Relaxed surfaces of HgPSe3 (C2/c)

Miller indices refer to the conventional cell with roughly a = 6.5 Å, b = 11.4 Å, c = 13.6 Å, beta = 98.5°. A slab's termination, or an adsorbate's site, needn't be the most stable one. Unless it was free, the lattice is the bulk crystal's, which may come from another functional.

A (001) slab (4 Hg, 4 P and 12 Se atoms), relaxed in r2SCAN+rVV10:
20
Lattice="6.5157 0 0 3.2579 5.6945 0 0 0 25.0013" pbc="T T F"
Se 4.457 1.258 6.931
Se 4.977 4.775 7.418
Se 8.138 3.405 7.56
P 3.761 3.026 7.95
Hg 6.779 1.012 8.346
Hg 7.469 4.658 9.882
P 3.99 2.674 10.217
Se 6.121 2.278 10.642
Se 2.768 0.932 10.773
Se 3.316 4.455 11.242
Se 6.705 4.455 13.76
Se 0.737 0.932 14.229
Se 3.9 2.278 14.36
P 6.031 2.674 14.785
Hg 9.068 4.658 15.12
Hg 3.243 1.012 16.656
P 6.26 3.026 17.051
Se 8.399 3.405 17.441
Se 5.044 4.775 17.583
Se 5.564 1.258 18.07

A (001) slab (8 Hg, 8 P and 24 Se atoms), relaxed in r2SCAN+rVV10 with the first 20 atoms held:
40
Lattice="6.5157 0 0 3.2579 5.6945 0 0 0 38.163" pbc="T T F"
Se 6.737 4.424 13.651
Se 0.686 0.904 14.151
Se 3.89 2.338 14.267
P 6.019 2.67 14.677
Hg 9.019 4.711 15.131
Hg 3.257 0.984 16.451
P 6.257 3.024 16.906
Se 8.386 3.357 17.315
Se 5.074 4.79 17.431
Se 5.539 1.271 17.931
Se 2.476 1.271 20.232
Se 2.94 4.79 20.732
Se 6.144 3.357 20.848
P 1.758 3.024 21.257
Hg 4.758 0.984 21.712
Hg 5.511 4.711 23.032
P 1.995 2.67 23.486
Se 4.125 2.338 23.896
Se 0.813 0.904 24.012
Se 7.793 4.424 24.512
Se 4.458 1.252 6.831
Se 4.978 4.772 7.317
Se 8.141 3.4 7.457
P 3.763 3.022 7.85
Hg 6.779 1.008 8.246
Hg 7.471 4.656 9.78
P 3.991 2.671 10.117
Se 6.121 2.277 10.543
Se 2.77 0.93 10.676
Se 3.319 4.456 11.139
Se 4.696 4.456 27.024
Se 5.245 0.93 27.487
Se 1.894 2.277 27.62
P 4.024 2.671 28.046
Hg 7.059 4.656 28.383
Hg 1.236 1.008 29.917
P 4.252 3.022 30.313
Se 6.389 3.4 30.706
Se 3.036 4.772 30.846
Se 3.557 1.252 31.332
